Relaxed surfaces of SeNb2Mo (P4mm)

Miller indices refer to the conventional cell with roughly a = 3.3 Å, c = 13.5 Å. A slab's termination, or an adsorbate's site, needn't be the most stable one. Unless it was free, the lattice is the bulk crystal's, which may come from another functional.

A (001) slab (2 Mo, 4 Nb and 2 Se atoms), relaxed in r2SCAN with the first 4 atoms held:
8
Lattice="3.3191 0 0 0 3.3191 0 0 0 25.1992" pbc="T T F"
Mo 0 0 10.207
Nb 1.66 1.66 11.757
Mo 0 0 13.395
Nb 1.66 1.66 14.886
Se 0 0 7.391
Nb 1.66 1.66 8.66
Nb 0 0 16.596
Se 1.66 1.66 17.809
